Relaxed structures from a DFT study of these cases:
- the reaction C5H13O2Si* + H2O → C5H14O3Si + H* at a full inhibitor layer of trimethoxy(propyl)silane (bound by Si(nPr)(OMe)3 + H* → SiC5H13O2* + CH4O; 2.5 per nm²) on amorphous HfO2 with 6.7 OH per nm²
- the reaction C5H13O3Si* + H2O → C5H14O3Si + OH* at a full inhibitor layer of trimethoxy(propyl)silane (bound by Si(nPr)(OMe)3 + H* → SiC5H13O2* + CH4O; 2.5 per nm²) on amorphous HfO2 with 6.7 OH per nm²
- H2O adsorbed on a full inhibitor layer of trimethoxy(propyl)silane (bound by Si(nPr)(OMe)3 + H* → SiC5H13O2* + CH4O; 2.5 per nm²) on amorphous HfO2 with 6.7 OH per nm²

They can include metastable forms and reference structures, such as a clean host or a free molecule. Learned potentials proposed many of the starting structures, and made any amorphous part.

A slab (C15H50Hf28O69Si3), relaxed in r2SCAN+rVV10 with the first 49 atoms held:
165
Lattice="11.0452 0 0 -0.3012 10.8186 0 0 0 32.5" pbc="T T F"
H 3.936 6.808 6
O 4.147 7.473 6.655
H 0.503 1.544 7.021
H 2.618 3.776 7.005
O 1.034 0.885 7.479
O 1.971 3.436 7.627
H 6.892 8.544 7.691
O 1.544 9.102 7.869
O 9.528 8.735 8.066
Hf 3.057 7.979 8.209
H 4.377 10.627 8.22
O 2.018 6.307 8.3
O 4.565 9.685 8.312
O 6.901 8.257 8.61
Hf -0.088 9.996 8.559
O 10.165 4.413 8.75
Hf 2.333 1.742 8.914
O 4.261 1.958 8.916
Hf 1.026 4.792 8.981
H 6.879 6.044 8.958
O 9.872 0.572 9.287
O 6.962 5.309 9.578
O 7.571 2.533 9.751
Hf 8.725 8.243 9.782
O 1.72 0.124 9.932
Hf 5.617 9.168 10.042
O 1.548 3.061 10.13
Hf 8.717 4.309 10.109
O 3.958 7.954 10.117
Hf 5.618 2.347 10.356
O 9.403 6.454 10.389
O 10.53 9.066 10.431
O 5.564 0.263 10.567
Hf 8.797 1.012 10.78
O 7.66 9.826 10.836
O 0.983 5.385 10.872
O 5.046 4.194 10.951
O 6.887 7.56 10.973
O 9.74 2.813 11.216
Hf 6.206 5.764 11.69
O 1.466 8.172 11.661
Hf 0.733 10.249 11.7
Hf -0.152 6.857 11.828
Hf 0.517 3.438 11.92
O 7.726 4.499 11.956
O 4.279 2.079 12.061
O 6.846 1.814 12.203
Hf 3.387 7.977 12.179
O 5.192 9.052 12.168
O 9.954 0.163 12.269
O 0.98 1.473 12.336
O 4.175 6.114 12.337
O 10.293 5.031 12.588
O 2.809 10.179 12.552
Hf 5.16 0.308 12.65
Hf 4.011 4.003 12.745
Hf 7.39 8.695 12.742
O 9.408 8.102 12.763
O 2.088 3.823 13.18
O 6.79 6.861 13.471
O 6.685 10.453 13.492
Hf 7.47 3.125 13.634
O 5.744 4.219 13.617
O 0.458 9.909 13.725
O 0.381 6.869 13.891
Hf 10.796 1.072 13.992
O -0.066 3.157 14.239
O 3.013 8.113 14.226
O 8.864 1.736 14.256
O 4.409 0.265 14.541
Hf 10.202 5.152 14.571
Hf 10.164 8.595 14.725
Hf 2.27 10.1 14.718
O 8.272 4.679 14.808
O 7.984 8.784 14.828
H 5.786 4.905 14.854
O 3.191 5.136 15.003
Hf 7.922 0.135 15.133
O 1.576 1.224 15.087
O 6.573 1.863 15.15
Hf 1.867 3.345 15.2
Hf 1.93 6.798 15.349
O 3.864 2.816 15.45
Hf 7.365 6.754 15.416
O 9.649 10.533 15.41
O 9.438 6.848 15.582
O 0.743 5.071 15.809
O 5.857 5.366 15.776
O 0.958 8.565 15.857
Hf 4.984 1.296 16.216
O 6.057 8.019 16.383
H 6.089 9.609 16.674
O 3.047 10.446 16.659
O 6.264 10.608 16.66
Hf 4.226 4.681 16.767
H 5.284 7.597 16.775
H 0.124 2.067 16.891
H 9.996 3.414 17.085
O 3.109 6.568 17.051
O 2.368 3.688 17.376
O 5.265 2.965 17.518
C 10.505 2.588 17.594
H 9.305 7.674 17.715
H -0.151 10.451 17.653
H 3.262 7.203 17.767
H 9.75 1.862 17.904
O 7.727 6.373 17.899
H 0.588 6.939 18.047
H 5.992 3.16 18.134
H 7.75 8.439 18.143
Si 2.951 10.289 18.249
H 10.487 5.608 18.252
C 8.402 7.578 18.313
O 5.162 5.585 18.379
O 4.511 0.53 18.544
H 0.225 9.068 18.63
O 0.161 3.03 18.736
C 0.098 10.154 18.675
Si 1.59 3.848 18.8
C 0.217 6.191 18.757
O 3.342 8.773 18.771
H 1.598 1.1 18.916
Si 6.636 5.645 18.967
C 1.706 0.027 19.09
O 7.13 4.073 19.15
O 1.274 5.391 19.235
H 9.034 10.169 19.237
H 8.678 7.526 19.365
H 9.167 4.236 19.588
H 10.814 6.714 19.607
C 10.001 10.502 19.626
H 5.848 10.647 19.59
C 5.364 0.584 19.678
H 5.815 1.577 19.721
H 8.456 2.627 19.734
H 10.252 0.763 19.786
H 3.396 2.539 19.759
C 8.275 3.689 19.902
H 5.432 8.109 20.035
C 2.862 8.229 20.007
H 3.175 7.186 20.056
H 1.772 8.265 20.053
C 2.638 3.197 20.198
H 1.554 10.749 20.175
H 3.878 4.953 20.414
H 7.057 8.589 20.441
H 4.796 0.422 20.599
C 6.705 6.463 20.64
H 10.149 10.036 20.605
C 6.244 7.923 20.743
H 2.015 2.56 20.837
H 3.278 8.771 20.859
H 8.106 3.851 20.971
C 3.326 4.263 21.06
H 7.689 6.343 21.109
H 6.028 5.837 21.237
H 5.106 3.141 21.578
H 2.566 4.862 21.568
C 4.281 3.654 22.08
C 5.8 8.292 22.154
H 5.498 9.34 22.223
H 4.955 7.675 22.469
H 3.768 2.921 22.709
H 4.712 4.412 22.739
H 6.609 8.132 22.871

A slab (C15H52Hf28O70Si3), relaxed in r2SCAN+rVV10 with the first 49 atoms held:
168
Lattice="11.0452 0 0 -0.3012 10.8186 0 0 0 32.5" pbc="T T F"
H 3.936 6.808 6
O 4.147 7.473 6.655
H 0.503 1.544 7.021
H 2.618 3.776 7.005
O 1.034 0.885 7.479
O 1.971 3.436 7.627
H 6.892 8.544 7.691
O 1.544 9.102 7.869
O 9.528 8.735 8.066
Hf 3.057 7.979 8.209
H 4.377 10.627 8.22
O 2.018 6.307 8.3
O 4.565 9.685 8.312
O 6.901 8.257 8.61
Hf -0.088 9.996 8.559
O 10.165 4.413 8.75
Hf 2.333 1.742 8.914
O 4.261 1.958 8.916
Hf 1.026 4.792 8.981
H 6.879 6.044 8.958
O 9.872 0.572 9.287
O 6.962 5.309 9.578
O 7.571 2.533 9.751
Hf 8.725 8.243 9.782
O 1.72 0.124 9.932
Hf 5.617 9.168 10.042
O 1.548 3.061 10.13
Hf 8.717 4.309 10.109
O 3.958 7.954 10.117
Hf 5.618 2.347 10.356
O 9.403 6.454 10.389
O 10.53 9.066 10.431
O 5.564 0.263 10.567
Hf 8.797 1.012 10.78
O 7.66 9.826 10.836
O 0.983 5.385 10.872
O 5.046 4.194 10.951
O 6.887 7.56 10.973
O 9.74 2.813 11.216
Hf 6.206 5.764 11.69
O 1.466 8.172 11.661
Hf 0.733 10.249 11.7
Hf -0.152 6.857 11.828
Hf 0.517 3.438 11.92
O 7.726 4.499 11.956
O 4.279 2.079 12.061
O 6.846 1.814 12.203
Hf 3.387 7.977 12.179
O 5.192 9.052 12.168
O 9.955 0.163 12.266
O 0.979 1.475 12.339
O 4.174 6.111 12.34
O 2.8 10.171 12.545
Hf 5.162 0.3 12.644
O 10.297 5.035 12.591
Hf 4.011 4 12.767
O 9.399 8.105 12.772
Hf 7.373 8.718 12.758
O 2.078 3.834 13.192
O 6.777 6.872 13.469
O 6.666 10.458 13.54
Hf 7.479 3.119 13.615
O 5.756 4.216 13.618
O 0.468 9.9 13.72
O 0.374 6.881 13.896
Hf 10.792 1.064 13.99
O -0.083 3.156 14.237
O 3.033 8.121 14.225
O 8.858 1.717 14.277
O 4.366 0.235 14.521
Hf 10.2 5.159 14.571
Hf 10.158 8.581 14.71
Hf 2.246 10.094 14.749
O 8.253 4.715 14.754
H 5.81 4.835 14.896
O 7.982 8.782 14.856
O 3.213 5.156 14.996
O 1.573 1.213 15.092
O 6.566 1.88 15.136
Hf 7.932 0.137 15.216
Hf 1.835 3.328 15.207
Hf 1.96 6.79 15.324
O 3.857 2.846 15.366
Hf 7.348 6.725 15.395
O 9.683 10.504 15.377
O 9.429 6.845 15.607
O 0.76 5.095 15.786
O 5.891 5.28 15.826
O 1.005 8.589 15.854
Hf 4.946 1.318 16.112
H 9.41 3.124 16.253
O 5.962 7.961 16.289
H 5.875 9.551 16.535
H 5.149 7.538 16.588
O 6.064 10.544 16.6
Hf 4.205 4.668 16.785
O 3.099 10.58 16.796
O 3.142 6.566 17.031
C 9.722 3.479 17.235
O 2.386 3.721 17.346
H 9.716 4.571 17.264
O 8.602 0.786 17.374
H 9.541 0.59 17.51
O -0.031 2.943 17.516
O 5.122 2.83 17.601
H 8.931 7.981 17.644
H 10.497 6.354 17.676
H 3.251 7.255 17.716
H 8.985 3.12 17.945
H 0.288 9.653 17.877
H 8.077 0.246 17.976
O 7.651 6.408 17.961
H 1.026 7.032 18.108
H 0.795 0.548 18.155
H 5.85 3.025 18.213
H 7.35 8.438 18.325
Si 2.601 10.207 18.293
Si 1.132 3.75 18.385
O 5.122 5.519 18.424
C 8.152 7.697 18.352
C 0.187 6.439 18.476
C 0.766 10.377 18.548
O 3.143 8.671 18.66
O 0.615 5.184 18.953
Si 6.586 5.628 19.022
H 5.296 10.692 19.011
O 7.129 4.072 19.215
H 10.78 6.973 19.317
H 8.594 7.652 19.348
O 3.605 0.381 19.4
H 9.189 10.069 19.536
C 4.972 0.356 19.771
H 10.053 0.904 19.849
H 1.717 1.814 19.767
H 5.314 1.385 19.909
H 3.7 3.266 19.866
H 8.364 2.638 19.989
C 1.585 2.88 19.951
H 9.051 4.272 20.017
H 3.589 7.219 20.03
C 2.944 8.096 19.954
C 0.257 10.22 19.988
C 8.13 3.692 20.149
H 1.91 7.772 20.082
H 5.522 8.21 20.147
C 9.858 10.677 20.154
H 0.334 9.174 20.297
C 2.879 3.421 20.573
H 0.753 2.985 20.66
H 2.801 4.504 20.72
C 6.633 6.423 20.712
H 3.197 8.807 20.745
H 4.796 10.635 20.715
H 0.89 10.784 20.679
H 7.121 8.532 20.757
C 6.244 7.898 20.907
H 7.772 3.814 21.175
H 7.599 6.236 21.196
H 9.518 10.592 21.189
H 5.917 5.798 21.267
H 3.292 1.663 21.761
C 3.212 2.745 21.898
H 4.158 3.106 22.311
C 5.678 8.157 22.298
H 4.763 7.583 22.46
H 5.445 9.212 22.456
H 2.431 2.929 22.64
H 6.393 7.855 23.067

A slab (C15H52Hf28O70Si3), relaxed in r2SCAN+rVV10 with the first 49 atoms held:
168
Lattice="11.0452 0 0 -0.3012 10.8186 0 0 0 32.5" pbc="T T F"
H 3.936 6.808 6
O 4.147 7.473 6.655
H 0.503 1.544 7.021
H 2.618 3.776 7.005
O 1.034 0.885 7.479
O 1.971 3.436 7.627
H 6.892 8.544 7.691
O 1.544 9.102 7.869
O 9.528 8.735 8.066
Hf 3.057 7.979 8.209
H 4.377 10.627 8.22
O 2.018 6.307 8.3
O 4.565 9.685 8.312
O 6.901 8.257 8.61
Hf -0.088 9.996 8.559
O 10.165 4.413 8.75
Hf 2.333 1.742 8.914
O 4.261 1.958 8.916
Hf 1.026 4.792 8.981
H 6.879 6.044 8.958
O 9.872 0.572 9.287
O 6.962 5.309 9.578
O 7.571 2.533 9.751
Hf 8.725 8.243 9.782
O 1.72 0.124 9.932
Hf 5.617 9.168 10.042
O 1.548 3.061 10.13
Hf 8.717 4.309 10.109
O 3.958 7.954 10.117
Hf 5.618 2.347 10.356
O 9.403 6.454 10.389
O 10.53 9.066 10.431
O 5.564 0.263 10.567
Hf 8.797 1.012 10.78
O 7.66 9.826 10.836
O 0.983 5.385 10.872
O 5.046 4.194 10.951
O 6.887 7.56 10.973
O 9.74 2.813 11.216
Hf 6.206 5.764 11.69
O 1.466 8.172 11.661
Hf 0.733 10.249 11.7
Hf -0.152 6.857 11.828
Hf 0.517 3.438 11.92
O 7.726 4.499 11.956
O 4.279 2.079 12.061
O 6.846 1.814 12.203
Hf 3.387 7.977 12.179
O 5.192 9.052 12.168
O 9.954 0.167 12.264
O 0.983 1.473 12.344
O 4.178 6.113 12.342
O 2.807 10.167 12.54
Hf 5.179 0.308 12.649
O 10.29 5.034 12.583
Hf 4.012 3.998 12.749
O 9.397 8.104 12.771
Hf 7.378 8.711 12.76
O 2.085 3.83 13.182
O 6.787 6.862 13.471
O 6.672 10.453 13.546
Hf 7.471 3.109 13.642
O 5.745 4.198 13.625
O 0.461 9.903 13.719
O 0.38 6.873 13.888
Hf 10.785 1.066 13.991
O -0.083 3.161 14.227
O 3.013 8.124 14.227
O 8.849 1.71 14.287
O 4.352 0.323 14.499
Hf 10.199 5.154 14.563
Hf 10.16 8.581 14.719
Hf 2.264 10.101 14.698
O 8.268 4.678 14.796
H 5.796 4.854 14.875
O 7.975 8.775 14.867
O 3.196 5.149 15.001
O 1.549 1.236 15.11
Hf 7.923 0.133 15.228
O 6.563 1.858 15.182
Hf 1.852 3.348 15.194
Hf 1.935 6.8 15.342
O 3.843 2.84 15.437
Hf 7.355 6.728 15.405
O 9.675 10.506 15.383
O 9.432 6.836 15.591
O 0.747 5.085 15.796
O 5.872 5.311 15.8
O 0.952 8.559 15.867
Hf 4.94 1.293 16.186
O 5.974 7.958 16.322
H 5.861 9.498 16.526
H 5.171 7.525 16.636
O 3.075 10.432 16.639
O 6.025 10.504 16.59
H 10.605 2.492 16.753
Hf 4.212 4.665 16.769
O 3.142 6.579 17.031
H 9.946 4.096 17.175
O 2.338 3.711 17.377
O 8.545 0.527 17.487
O 5.203 2.913 17.553
C 10.189 3.104 17.565
H 9.421 0.155 17.653
H 9.157 7.815 17.664
H 3.269 7.209 17.756
H 9.266 2.635 17.888
O 7.704 6.39 17.901
H 7.566 10.799 17.91
H 0.487 7.057 17.965
H 5.946 3.11 18.148
H 1.075 0.674 18.162
H 7.57 8.439 18.205
H 0.463 9.771 18.16
Si 2.805 10.235 18.208
C 8.3 7.631 18.312
O 5.159 5.553 18.391
H 10.361 5.788 18.356
O 4.161 0.58 18.746
O 0.035 3.169 18.663
Si 1.484 3.938 18.749
C 0.173 6.348 18.74
O 3.335 8.765 18.744
C 1.037 10.556 18.675
Si 6.636 5.618 18.966
O 7.166 4.055 19.122
O 1.238 5.513 19.126
H 8.646 7.573 19.343
H -0.156 6.919 19.616
H 10.269 1.113 19.825
H 5.368 10.463 19.818
C 5.025 0.528 19.864
H 5.642 1.43 19.853
H 3.019 2.43 19.874
H 8.313 2.561 19.916
H 9.578 10.197 19.875
H 9.079 4.15 19.962
H 1.856 7.963 19.975
H 5.496 8.102 20.039
C 2.928 8.156 19.973
C 8.127 3.624 20.077
H 3.444 7.2 20.057
C 0.633 10.652 20.15
C 2.39 3.256 20.222
C 10.501 0.166 20.317
H 3.92 4.782 20.305
H 1.533 0.602 20.647
H 7.088 8.542 20.6
C 6.712 6.41 20.653
H 0.847 9.716 20.67
H 4.459 0.511 20.801
C 6.249 7.868 20.798
H 3.189 8.785 20.829
H 1.645 2.822 20.901
C 3.24 4.274 20.995
H 7.753 3.764 21.095
H 7.696 6.279 21.118
H 6.036 5.77 21.239
H 10.218 0.252 21.37
H 2.583 5.049 21.401
H 4.779 2.93 21.722
C 4.043 3.634 22.121
C 5.697 8.165 22.187
H 5.398 9.211 22.291
H 4.824 7.543 22.397
H 4.584 4.38 22.71
H 3.393 3.08 22.804
H 6.445 7.953 22.955

A slab (C15H50Hf28O69Si3), relaxed in r2SCAN+rVV10 with the first 49 atoms held:
165
Lattice="11.0452 0 0 -0.3012 10.8186 0 0 0 32.5" pbc="T T F"
H 3.936 6.808 6
O 4.147 7.473 6.655
H 0.503 1.544 7.021
H 2.618 3.776 7.005
O 1.034 0.885 7.479
O 1.971 3.436 7.627
H 6.892 8.544 7.691
O 1.544 9.102 7.869
O 9.528 8.735 8.066
Hf 3.057 7.979 8.209
H 4.377 10.627 8.22
O 2.018 6.307 8.3
O 4.565 9.685 8.312
O 6.901 8.257 8.61
Hf -0.088 9.996 8.559
O 10.165 4.413 8.75
Hf 2.333 1.742 8.914
O 4.261 1.958 8.916
Hf 1.026 4.792 8.981
H 6.879 6.044 8.958
O 9.872 0.572 9.287
O 6.962 5.309 9.578
O 7.571 2.533 9.751
Hf 8.725 8.243 9.782
O 1.72 0.124 9.932
Hf 5.617 9.168 10.042
O 1.548 3.061 10.13
Hf 8.717 4.309 10.109
O 3.958 7.954 10.117
Hf 5.618 2.347 10.356
O 9.403 6.454 10.389
O 10.53 9.066 10.431
O 5.564 0.263 10.567
Hf 8.797 1.012 10.78
O 7.66 9.826 10.836
O 0.983 5.385 10.872
O 5.046 4.194 10.951
O 6.887 7.56 10.973
O 9.74 2.813 11.216
Hf 6.206 5.764 11.69
O 1.466 8.172 11.661
Hf 0.733 10.249 11.7
Hf -0.152 6.857 11.828
Hf 0.517 3.438 11.92
O 7.726 4.499 11.956
O 4.279 2.079 12.061
O 6.846 1.814 12.203
Hf 3.387 7.977 12.179
O 5.192 9.052 12.168
O 9.958 0.162 12.267
O 0.979 1.472 12.339
O 4.171 6.112 12.332
Hf 5.166 0.311 12.649
O 10.295 5.026 12.588
O 2.812 10.178 12.554
Hf 4.004 4.006 12.741
Hf 7.387 8.697 12.744
O 9.407 8.1 12.761
O 2.084 3.809 13.199
O 6.78 6.871 13.478
O 6.68 10.453 13.502
Hf 7.464 3.126 13.635
O 5.734 4.215 13.617
O 0.459 9.905 13.722
O 0.385 6.866 13.888
Hf 10.8 1.066 14
O 8.86 1.727 14.246
O 3.016 8.107 14.223
O -0.072 3.149 14.255
O 4.409 0.289 14.537
Hf 10.202 5.148 14.569
Hf 10.165 8.594 14.719
Hf 2.279 10.099 14.702
O 8.268 4.679 14.798
H 5.768 4.951 14.838
O 7.978 8.786 14.824
O 3.195 5.138 15.011
Hf 7.922 0.135 15.143
O 1.59 1.212 15.088
O 6.575 1.862 15.147
Hf 1.856 3.332 15.221
Hf 1.933 6.795 15.353
Hf 7.381 6.765 15.427
O 9.648 10.528 15.408
O 3.857 2.817 15.491
O 9.44 6.847 15.568
O 0.747 5.075 15.801
O 5.839 5.419 15.753
O 0.954 8.56 15.849
Hf 4.984 1.304 16.216
H 9.507 2.816 16.358
O 6.226 8.015 16.58
O 3.103 10.347 16.632
O 6.275 10.646 16.703
Hf 4.24 4.699 16.773
H 6.152 9.65 16.796
O 3.081 6.571 17.087
H 5.533 7.572 17.083
C 9.745 3.104 17.383
O 2.423 3.76 17.398
O 5.35 3.005 17.485
H 9.532 4.167 17.517
O 0.07 2.803 17.635
H -0.016 9.515 17.68
H 3.287 7.23 17.765
O 7.796 6.13 17.889
H 9.829 6.49 17.871
H 8.805 7.937 18.024
H 9.101 2.535 18.058
H 6.04 3.165 18.146
Si 2.893 10.296 18.211
C 8.935 6.896 18.331
H 1.303 0.889 18.398
Si 1.177 3.729 18.424
O 5.188 5.61 18.384
O 4.304 0.7 18.509
H 9.999 0.658 18.573
C 0.035 9.834 18.723
O 0.397 5.125 18.773
H 1.052 7.07 18.797
O 3.424 8.863 18.84
H 8.905 9.934 18.879
C 1.242 10.764 18.902
Si 6.643 5.654 19.018
C 9.785 10.535 19.117
H 0.16 8.925 19.32
H 9.037 6.856 19.417
O 7.022 4.099 19.475
C 1.003 6.2 19.456
H 5.974 0.601 19.71
C 4.967 1.027 19.724
H 5.746 8.485 19.716
H 7.476 8.594 19.725
H 5.029 2.112 19.812
H 2.023 5.964 19.775
H 2.434 2.206 19.884
H 9.064 4.267 19.901
H 1.658 0.201 19.964
C 1.794 3.073 20.053
C 3.218 8.515 20.207
H 9.758 10.758 20.189
H 8.307 2.705 20.25
C 8.154 3.786 20.274
H 0.411 6.453 20.343
C 6.627 8.25 20.318
H 3.621 7.513 20.359
H 2.466 3.842 20.463
C 6.727 6.737 20.535
H 2.154 8.521 20.462
H 4.42 0.632 20.585
H -0.002 2.034 20.641
H 3.747 9.201 20.874
C 0.703 2.752 21.075
H 7.627 6.515 21.123
H 5.89 6.402 21.163
H 0.121 3.656 21.284
H 7.989 4.089 21.313
H 6.538 10.098 21.475
C 6.598 9.019 21.633
H 1.815 1.267 22.197
H 5.745 8.719 22.248
H 7.502 8.821 22.216
C 1.26 2.192 22.379
H 1.952 2.901 22.841
H 0.47 1.971 23.1

A slab (C10H38Hf28O67Si2), relaxed in r2SCAN+rVV10 with the first 49 atoms held:
145
Lattice="11.0452 0 0 -0.3012 10.8186 0 0 0 32.5" pbc="T T F"
H 3.936 6.808 6
O 4.147 7.473 6.655
H 0.503 1.544 7.021
H 2.618 3.776 7.005
O 1.034 0.885 7.479
O 1.971 3.436 7.627
H 6.892 8.544 7.691
O 1.544 9.102 7.869
O 9.528 8.735 8.066
Hf 3.057 7.979 8.209
H 4.377 10.627 8.22
O 2.018 6.307 8.3
O 4.565 9.685 8.312
O 6.901 8.257 8.61
Hf -0.088 9.996 8.559
O 10.165 4.413 8.75
Hf 2.333 1.742 8.914
O 4.261 1.958 8.916
Hf 1.026 4.792 8.981
H 6.879 6.044 8.958
O 9.872 0.572 9.287
O 6.962 5.309 9.578
O 7.571 2.533 9.751
Hf 8.725 8.243 9.782
O 1.72 0.124 9.932
Hf 5.617 9.168 10.042
O 1.548 3.061 10.13
Hf 8.717 4.309 10.109
O 3.958 7.954 10.117
Hf 5.618 2.347 10.356
O 9.403 6.454 10.389
O 10.53 9.066 10.431
O 5.564 0.263 10.567
Hf 8.797 1.012 10.78
O 7.66 9.826 10.836
O 0.983 5.385 10.872
O 5.046 4.194 10.951
O 6.887 7.56 10.973
O 9.74 2.813 11.216
Hf 6.206 5.764 11.69
O 1.466 8.172 11.661
Hf 0.733 10.249 11.7
Hf -0.152 6.857 11.828
Hf 0.517 3.438 11.92
O 7.726 4.499 11.956
O 4.279 2.079 12.061
O 6.846 1.814 12.203
Hf 3.387 7.977 12.179
O 5.192 9.052 12.168
O 9.954 0.158 12.264
O 0.968 1.472 12.337
O 4.162 6.105 12.333
Hf 5.158 0.31 12.644
O 10.299 5.022 12.586
O 2.812 10.183 12.554
Hf 7.38 8.693 12.742
Hf 3.99 4.011 12.754
O 9.402 8.082 12.781
O 2.074 3.78 13.231
O 6.734 6.876 13.456
O 6.678 10.451 13.504
Hf 7.468 3.113 13.627
O 5.727 4.172 13.636
O 0.456 9.898 13.717
O 0.406 6.861 13.881
Hf 10.795 1.06 13.997
O 8.851 1.71 14.245
O 3.042 8.118 14.219
O -0.086 3.147 14.281
O 4.417 0.316 14.528
Hf 10.251 5.147 14.568
Hf 10.183 8.583 14.739
Hf 2.281 10.114 14.701
O 8.295 4.686 14.811
O 7.945 8.752 14.832
H 5.785 4.92 14.881
O 3.209 5.129 15.013
Hf 7.917 0.112 15.149
O 1.585 1.188 15.077
O 6.595 1.852 15.188
Hf 1.831 3.318 15.286
Hf 7.457 6.711 15.375
Hf 1.977 6.803 15.355
O 9.637 10.509 15.395
O 3.816 2.792 15.555
O 9.491 6.829 15.604
O 0.779 5.105 15.812
O 5.886 5.392 15.783
O 0.97 8.569 15.836
Hf 4.963 1.314 16.227
H 9.373 2.995 16.557
O 3.158 10.347 16.614
O 6.291 10.632 16.739
Hf 4.246 4.723 16.806
O 6.805 7.58 17.047
O 3.147 6.635 17.057
H 6.208 9.71 17.051
O 0.236 2.845 17.332
H 6.438 3.303 17.275
H 0.354 10.297 17.343
C 9.878 2.655 17.467
O 5.53 3.041 17.463
O 2.479 3.797 17.467
H 9.669 1.591 17.611
H 6.193 7.089 17.62
H 3.511 7.274 17.687
H 10.04 5.674 17.755
H 0.359 6.76 18.028
Si 3.189 10.147 18.198
H 9.488 3.213 18.324
Si 1.198 3.648 18.437
C 0.329 10.474 18.418
H 0.641 0.738 18.545
O 4.263 0.807 18.466
O 5 5.586 18.498
C 10.754 6.019 18.502
H 9.202 10.346 18.546
O 4.214 8.924 18.574
H 10.03 8.815 18.779
O 0.465 4.955 19.048
H 5.619 5.031 18.98
C 10.09 9.886 18.988
H 1.475 8.769 19.07
C 1.578 9.864 19.068
H 10.213 6.495 19.322
H 5.917 0.804 19.714
C 4.893 1.183 19.695
H 2.143 1.781 19.712
H 4.905 2.268 19.75
H 4.775 7.442 19.863
C 4.539 8.505 19.903
C 1.605 2.695 19.976
H 10.032 10.018 20.074
H 1.639 10.148 20.126
H 10.728 1.762 20.323
H 5.409 9.06 20.262
H 4.333 0.777 20.542
H 2.32 3.315 20.533
H 3.701 8.664 20.589
C 0.406 2.373 20.874
H 10.935 3.303 21.127
H 1.296 0.694 21.925
C 0.804 1.643 22.152
H 1.502 2.245 22.739
H 10.983 1.426 22.78

A molecule (C5H14O3Si), relaxed in r2SCAN+rVV10:
23
C5H14O3Si
O -1.834 1.034 -0.686
Si -0.44 0.672 0.093
C -0.25 -2.662 -0.646
C -1.206 -2.082 0.389
C -0.638 -0.857 1.118
H -0.676 -3.543 -1.129
H -0.015 -1.933 -1.425
H 0.691 -2.963 -0.18
H -2.149 -1.81 -0.094
H -1.451 -2.856 1.123
H -1.293 -0.576 1.95
H 0.326 -1.105 1.579
C 2.051 0.349 -0.852
O 0.675 0.581 -1.111
H 2.615 0.593 -1.753
H 2.229 -0.701 -0.601
H 2.415 0.972 -0.029
C 0.149 3.197 0.754
O -0.026 1.845 1.153
H 0.856 3.281 -0.077
H -0.804 3.638 0.45
H 0.54 3.753 1.606
H -1.766 1.171 -1.631
